Relaxed structures: P63/mmc Ti2AlN(0001) on Cmcm ZrSi2(010)

9 cells of Ti2AlN(0001) on 5 of ZrSi2(010), with [1-100] along [101]; the film is strained by +0.8% and −3.0% in the plane and +0.8% along its normal. The learned potential PET-MAD placed the film on the substrate, for up to three pairs of terminations. DFT then relaxed up to 6 Å on each side of the interface, with the rest of the substrate held and the rest of the film rigid, and the same atoms of each slab alone.

The interface (18 Al, 18 N, 40 Si, 36 Ti and 20 Zr atoms), relaxed in r2SCAN+rVV10:
132
Lattice="3.6636 3.682 0 -10.9909 7.3641 0 0 0 40.32" pbc="T T F"
Zr -4.583 3.681 7.205
Zr -0.92 3.681 7.205
Zr 2.744 3.681 7.205
Zr -8.247 7.363 7.205
Zr -4.583 7.363 7.205
Si 0.914 1.838 7.543
Si -6.413 5.52 7.543
Si -2.75 5.52 7.543
Si 0.914 5.52 7.543
Si -6.413 9.202 7.543
Si -0.917 1.84 9.23
Si -4.581 5.522 9.23
Si -0.917 5.522 9.23
Si -8.244 9.204 9.23
Si -4.581 9.204 9.23
Zr -2.749 3.68 10.137
Zr 0.915 3.68 10.137
Zr -10.076 7.362 10.137
Zr -6.413 7.362 10.137
Zr -2.749 7.362 10.137
Si -2.748 1.841 12.249
Si 0.916 1.841 12.249
Si -6.411 5.523 12.249
Si -2.748 5.523 12.249
Si -6.411 9.205 12.249
Si -4.58 3.682 12.251
Si -0.916 3.682 12.251
Si 2.748 3.682 12.251
Si -8.243 7.364 12.251
Si -4.58 7.364 12.251
Zr -0.916 1.841 14.387
Zr -8.243 5.523 14.387
Zr -4.58 5.523 14.387
Zr -0.916 5.523 14.387
Zr -8.243 9.205 14.387
Si -2.748 3.682 15.182
Si 0.916 3.682 15.182
Si -10.075 7.364 15.182
Si -6.411 7.364 15.182
Si -2.748 7.364 15.182
Si -4.587 3.695 16.724
Si -0.913 3.678 16.715
Si 2.743 3.691 16.716
Si -8.237 7.357 16.724
Si -4.581 7.365 16.725
Zr 0.93 1.829 17.492
Zr -2.763 1.86 17.493
Zr -6.413 5.526 17.497
Zr -2.74 5.515 17.603
Zr -6.423 9.215 17.601
Si -0.952 1.86 19.606
Si 0.931 3.651 19.598
Si -2.733 3.634 19.676
Si -0.838 5.398 19.712
Si -4.624 5.56 19.679
Si -6.375 7.325 19.671
Si -10.206 7.448 19.71
Si -2.791 7.402 19.712
Si -8.297 9.219 19.679
Si -4.556 9.168 19.715
Ti -0.541 3.34 21.743
Ti 2.397 4.07 21.746
Ti -2.576 5.361 21.732
Ti -4.579 7.374 21.727
Ti -6.586 9.386 21.734
Ti -3.342 2.481 21.893
Ti -5.368 4.521 21.911
Ti -7.419 6.579 21.906
Ti -9.449 8.616 21.895
N -0.103 1.668 22.989
N -2.128 3.73 23.015
N 0.733 4.512 22.988
N -7.012 4.931 23.023
N -4.158 5.76 23.035
N -1.316 6.557 23.018
N -9.058 6.974 23.019
N -6.187 7.799 23.035
N -8.207 9.838 23.014
Ti -1.71 2.065 24.163
Ti 1.125 2.897 24.162
Ti -3.747 4.118 24.197
Ti -0.909 4.921 24.17
Ti -5.782 6.169 24.197
Ti -2.951 6.971 24.182
Ti -10.688 7.385 24.173
Ti -7.821 8.213 24.196
Ti -4.984 9.015 24.181
Al -3.372 2.458 26.426
Al -0.522 3.277 26.426
Al 2.327 4.095 26.426
Al -5.407 4.504 26.426
Al -2.558 5.322 26.426
Al -7.442 6.55 26.426
Al -4.593 7.368 26.426
Al -9.478 8.595 26.426
Al -6.628 9.413 26.426
Ti -1.734 2.058 28.64
Ti 1.116 2.876 28.64
Ti -3.769 4.103 28.64
Ti -0.92 4.922 28.64
Ti -5.804 6.149 28.64
Ti -2.955 6.967 28.64
Ti -10.689 7.376 28.64
Ti -7.84 8.195 28.64
Ti -4.99 9.013 28.64
N -0.099 1.655 29.815
N -2.135 3.7 29.815
N 0.715 4.518 29.815
N -7.02 4.927 29.815
N -4.17 5.746 29.815
N -1.321 6.564 29.815
N -9.055 6.973 29.815
N -6.205 7.791 29.815
N -8.241 9.837 29.815
Ti -3.35 2.477 30.994
Ti -0.501 3.295 30.994
Ti 2.349 4.113 30.994
Ti -5.386 4.522 30.994
Ti -2.536 5.34 30.994
Ti -7.421 6.568 30.994
Ti -4.571 7.386 30.994
Ti -9.456 8.613 30.994
Ti -6.607 9.431 30.994
Al -1.695 2.086 33.23
Al 1.154 2.904 33.23
Al -3.731 4.132 33.23
Al -0.881 4.95 33.23
Al -5.766 6.177 33.23
Al -2.916 6.995 33.23
Al -10.651 7.405 33.23
Al -7.801 8.223 33.23
Al -4.952 9.041 33.23

The strained slab of P63/mmc Ti2AlN(0001) alone (18 Al, 18 N and 36 Ti atoms), relaxed in r2SCAN+rVV10:
72
Lattice="3.6636 3.682 0 -10.9909 7.3641 0 0 0 25.6" pbc="T T F"
Ti -3.348 2.485 7.113
Ti -0.498 3.303 7.113
Ti 2.351 4.121 7.113
Ti -5.383 4.53 7.113
Ti -2.534 5.349 7.113
Ti -7.418 6.576 7.113
Ti -4.569 7.394 7.113
Ti -9.454 8.621 7.113
Ti -6.604 9.44 7.113
N -0.095 1.662 8.259
N -2.13 3.707 8.259
N 0.719 4.526 8.259
N -7.015 4.935 8.259
N -4.166 5.753 8.259
N -1.316 6.571 8.259
N -9.051 6.98 8.259
N -6.201 7.798 8.259
N -8.237 9.844 8.259
Ti -1.725 2.07 9.435
Ti 1.125 2.888 9.435
Ti -3.76 4.115 9.435
Ti -0.911 4.933 9.435
Ti -5.796 6.161 9.435
Ti -2.946 6.979 9.435
Ti -10.68 7.388 9.435
Ti -7.831 8.206 9.435
Ti -4.981 9.025 9.435
Al -3.372 2.464 11.683
Al -0.523 3.282 11.683
Al 2.327 4.101 11.683
Al -5.408 4.51 11.683
Al -2.558 5.328 11.683
Al -7.443 6.555 11.683
Al -4.593 7.373 11.683
Al -9.478 8.601 11.683
Al -6.629 9.419 11.683
Ti -1.734 2.063 13.898
Ti 1.115 2.882 13.898
Ti -3.769 4.109 13.898
Ti -0.92 4.927 13.898
Ti -5.805 6.155 13.898
Ti -2.955 6.973 13.898
Ti -10.69 7.382 13.898
Ti -7.84 8.2 13.898
Ti -4.991 9.018 13.898
N -0.1 1.66 15.073
N -2.135 3.706 15.073
N 0.714 4.524 15.073
N -7.02 4.933 15.073
N -4.171 5.751 15.073
N -1.321 6.57 15.073
N -9.056 6.979 15.073
N -6.206 7.797 15.073
N -8.241 9.842 15.073
Ti -3.351 2.482 16.252
Ti -0.501 3.3 16.252
Ti 2.348 4.119 16.252
Ti -5.386 4.528 16.252
Ti -2.537 5.346 16.252
Ti -7.422 6.573 16.252
Ti -4.572 7.392 16.252
Ti -9.457 8.619 16.252
Ti -6.607 9.437 16.252
Al -1.696 2.092 18.488
Al 1.154 2.91 18.488
Al -3.731 4.137 18.488
Al -0.882 4.956 18.488
Al -5.767 6.183 18.488
Al -2.917 7.001 18.488
Al -10.651 7.41 18.488
Al -7.802 8.228 18.488
Al -4.952 9.047 18.488

The interface (18 Al, 18 N, 40 Si, 36 Ti and 20 Zr atoms), relaxed in r2SCAN+rVV10:
132
Lattice="3.6636 3.682 0 -10.9909 7.3641 0 0 0 40.32" pbc="T T F"
Si -0.919 1.839 6.933
Si -4.582 5.521 6.933
Si -0.919 5.521 6.933
Si -8.246 9.203 6.933
Si -4.582 9.203 6.933
Zr -2.751 3.681 7.521
Zr 0.913 3.681 7.521
Zr -10.078 7.363 7.521
Zr -6.414 7.363 7.521
Zr -2.751 7.363 7.521
Si -2.748 1.842 9.636
Si 0.916 1.842 9.636
Si -4.581 3.683 9.639
Si -0.918 3.683 9.639
Si 2.746 3.683 9.639
Si -6.412 5.524 9.636
Si -2.748 5.524 9.636
Si -8.245 7.365 9.639
Si -4.581 7.365 9.639
Si -6.412 9.206 9.636
Zr -0.916 1.841 11.787
Zr -8.243 5.523 11.787
Zr -4.58 5.523 11.787
Zr -0.916 5.523 11.787
Zr -8.243 9.205 11.787
Si -2.748 3.682 12.581
Si 0.916 3.682 12.581
Si -10.075 7.364 12.581
Si -6.411 7.364 12.581
Si -2.748 7.364 12.581
Si -4.58 3.682 14.123
Si -0.916 3.682 14.123
Si 2.748 3.682 14.123
Si -8.243 7.364 14.123
Si -4.58 7.364 14.123
Zr -2.748 1.841 14.917
Zr 0.916 1.841 14.917
Zr -6.411 5.523 14.917
Zr -2.748 5.523 14.917
Zr -6.411 9.205 14.917
Si -0.91 1.848 17.078
Si -2.753 3.678 17.072
Si 0.918 3.686 17.076
Si -4.578 5.524 17.077
Si -0.923 5.515 17.077
Si -10.068 7.369 17.072
Si -6.42 7.358 17.071
Si -2.745 7.367 17.071
Si -8.239 9.207 17.082
Si -4.582 9.203 17.078
Zr -4.565 3.658 19.207
Zr -0.921 3.682 19.213
Zr 2.765 3.699 19.197
Zr -8.244 7.358 19.213
Zr -4.604 7.381 19.208
Si 0.848 1.775 20.104
Si -2.679 1.903 20.081
Si -6.408 5.436 20.097
Si -2.833 5.528 20.1
Si -6.348 9.278 20.085
Ti -0.973 1.982 22.052
Ti 1.873 2.821 22.078
Ti -2.994 3.964 22.061
Ti -0.24 4.868 22.089
Ti -4.996 6.042 22.06
Ti -2.248 6.962 22.057
Ti -9.95 7.321 22.051
Ti -7.084 8.065 22.091
Ti -4.312 8.974 22.061
N 0.239 3.228 23.238
N -4.636 4.439 23.241
N -3.843 7.326 23.244
N -8.714 8.544 23.239
N -2.618 2.378 23.297
N 3.089 4.042 23.252
N -1.824 5.277 23.268
N -6.672 6.47 23.264
N -5.893 9.352 23.299
Ti 0.643 1.586 24.422
Ti -1.396 3.623 24.424
Ti 1.457 4.442 24.431
Ti -6.277 4.857 24.43
Ti -3.43 5.676 24.431
Ti -0.588 6.495 24.431
Ti -8.32 6.901 24.422
Ti -5.462 7.712 24.432
Ti -7.506 9.768 24.432
Al -1.012 1.972 26.672
Al 1.837 2.79 26.672
Al -3.048 4.017 26.672
Al -0.198 4.835 26.672
Al -5.083 6.063 26.672
Al -2.234 6.881 26.672
Al -9.968 7.29 26.672
Al -7.118 8.108 26.672
Al -4.269 8.927 26.672
Ti 0.626 1.571 28.887
Ti -1.41 3.617 28.887
Ti 1.44 4.435 28.887
Ti -6.295 4.844 28.887
Ti -3.445 5.662 28.887
Ti -0.596 6.48 28.887
Ti -8.33 6.889 28.887
Ti -5.48 7.708 28.887
Ti -7.516 9.753 28.887
N -2.625 2.395 30.062
N 0.224 3.213 30.062
N 3.074 4.032 30.062
N -4.66 4.441 30.062
N -1.811 5.259 30.062
N -6.696 6.486 30.062
N -3.846 7.305 30.062
N -8.731 8.532 30.062
N -5.882 9.35 30.062
Ti -0.991 1.99 31.241
Ti 1.859 2.808 31.241
Ti -3.026 4.035 31.241
Ti -0.177 4.854 31.241
Ti -5.062 6.081 31.241
Ti -2.212 6.899 31.241
Ti -9.947 7.308 31.241
Ti -7.097 8.126 31.241
Ti -4.248 8.945 31.241
Al 0.664 1.599 33.477
Al -1.371 3.645 33.477
Al 1.478 4.463 33.477
Al -6.256 4.872 33.477
Al -3.407 5.69 33.477
Al -0.557 6.509 33.477
Al -8.291 6.918 33.477
Al -5.442 7.736 33.477
Al -7.477 9.781 33.477

The interface (18 Al, 18 N, 40 Si, 36 Ti and 20 Zr atoms), relaxed in r2SCAN+rVV10:
132
Lattice="3.6636 3.682 0 -10.9909 7.3641 0 0 0 40.32" pbc="T T F"
Si 0.911 1.836 6.897
Si -4.578 3.683 6.898
Si -0.914 3.683 6.898
Si 2.749 3.683 6.898
Si -6.416 5.518 6.897
Si -2.752 5.518 6.897
Si 0.911 5.518 6.897
Si -8.241 7.365 6.898
Si -4.578 7.365 6.898
Si -6.416 9.2 6.897
Zr -0.917 1.838 9.072
Zr -4.581 5.52 9.072
Zr -0.917 5.52 9.072
Zr -8.245 9.202 9.072
Zr -4.581 9.202 9.072
Si -2.749 3.68 9.813
Si 0.915 3.68 9.813
Si -10.076 7.362 9.813
Si -6.413 7.362 9.813
Si -2.749 7.362 9.813
Si -4.58 3.682 11.372
Si -0.916 3.682 11.372
Si 2.748 3.682 11.372
Si -8.243 7.364 11.372
Si -4.58 7.364 11.372
Zr -2.748 1.841 12.167
Zr 0.916 1.841 12.167
Zr -6.411 5.523 12.167
Zr -2.748 5.523 12.167
Zr -6.411 9.205 12.167
Si -0.916 1.841 14.305
Si -2.748 3.682 14.303
Si 0.916 3.682 14.303
Si -8.243 5.523 14.305
Si -4.58 5.523 14.305
Si -0.916 5.523 14.305
Si -10.075 7.364 14.303
Si -6.411 7.364 14.303
Si -2.748 7.364 14.303
Si -8.243 9.205 14.305
Zr -4.586 3.623 16.439
Zr 2.728 3.599 16.431
Zr -0.909 3.747 16.432
Zr -8.221 7.411 16.434
Zr -4.529 7.408 16.404
Si -6.305 9.212 17.319
Si -2.608 1.833 17.35
Si 0.737 1.826 17.436
Si -6.326 5.597 17.396
Si -2.96 5.516 17.514
Si -0.877 5.482 18.694
Si -8.24 9.155 18.686
Zr -2.486 7.505 19.433
Zr -2.703 3.623 19.467
Zr 1.034 3.728 19.49
Zr -10.058 7.277 19.451
Zr -6.269 7.48 19.465
Si -4.328 5.699 19.996
Si -0.819 1.852 20.221
Si -8.055 5.556 20.169
Ti -1.79 5.152 21.983
Ti -8.69 8.384 22.008
Ti -4.617 4.285 22.128
Ti -6.659 6.311 22.148
Ti -3.859 7.202 22.088
Ti -2.59 2.211 22.154
Ti 0.222 3.043 22.2
Ti 3.07 3.877 22.162
Ti -5.889 9.205 22.182
N 0.656 1.406 23.295
N -1.404 3.481 23.283
N -6.258 4.692 23.304
N -3.404 5.526 23.255
N -0.57 6.333 23.263
N -8.307 6.755 23.284
N -5.458 7.567 23.326
N -7.511 9.6 23.294
N 1.46 4.282 23.354
Ti -2.203 6.731 24.433
Ti -0.978 1.836 24.496
Ti 1.871 2.632 24.479
Ti -3.016 3.892 24.45
Ti -0.187 4.709 24.466
Ti -5.031 5.928 24.47
Ti -9.931 7.152 24.471
Ti -7.103 7.966 24.463
Ti -4.227 8.796 24.481
Al -2.632 2.224 26.712
Al 0.218 3.042 26.712
Al 3.067 3.86 26.712
Al -4.667 4.269 26.712
Al -1.817 5.088 26.712
Al -6.702 6.315 26.712
Al -3.853 7.133 26.712
Al -8.738 8.36 26.712
Al -5.888 9.179 26.712
Ti -0.994 1.823 28.926
Ti 1.856 2.641 28.926
Ti -3.029 3.869 28.926
Ti -0.179 4.687 28.926
Ti -5.064 5.914 28.926
Ti -2.215 6.733 28.926
Ti -9.949 7.142 28.926
Ti -7.1 7.96 28.926
Ti -4.25 8.778 28.926
N 0.641 1.42 30.101
N -1.395 3.465 30.101
N 1.455 4.284 30.101
N -6.28 4.693 30.101
N -3.43 5.511 30.101
N -0.581 6.329 30.101
N -8.315 6.738 30.101
N -5.465 7.557 30.101
N -7.501 9.602 30.101
Ti -2.61 2.242 31.28
Ti 0.239 3.06 31.28
Ti 3.089 3.878 31.28
Ti -4.646 4.287 31.28
Ti -1.796 5.106 31.28
Ti -6.681 6.333 31.28
Ti -3.831 7.151 31.28
Ti -8.716 8.378 31.28
Ti -5.867 9.197 31.28
Al -0.955 1.851 33.517
Al 1.894 2.67 33.517
Al -2.991 3.897 33.517
Al -0.141 4.715 33.517
Al -5.026 5.942 33.517
Al -2.176 6.761 33.517
Al -9.911 7.17 33.517
Al -7.061 7.988 33.517
Al -4.212 8.806 33.517
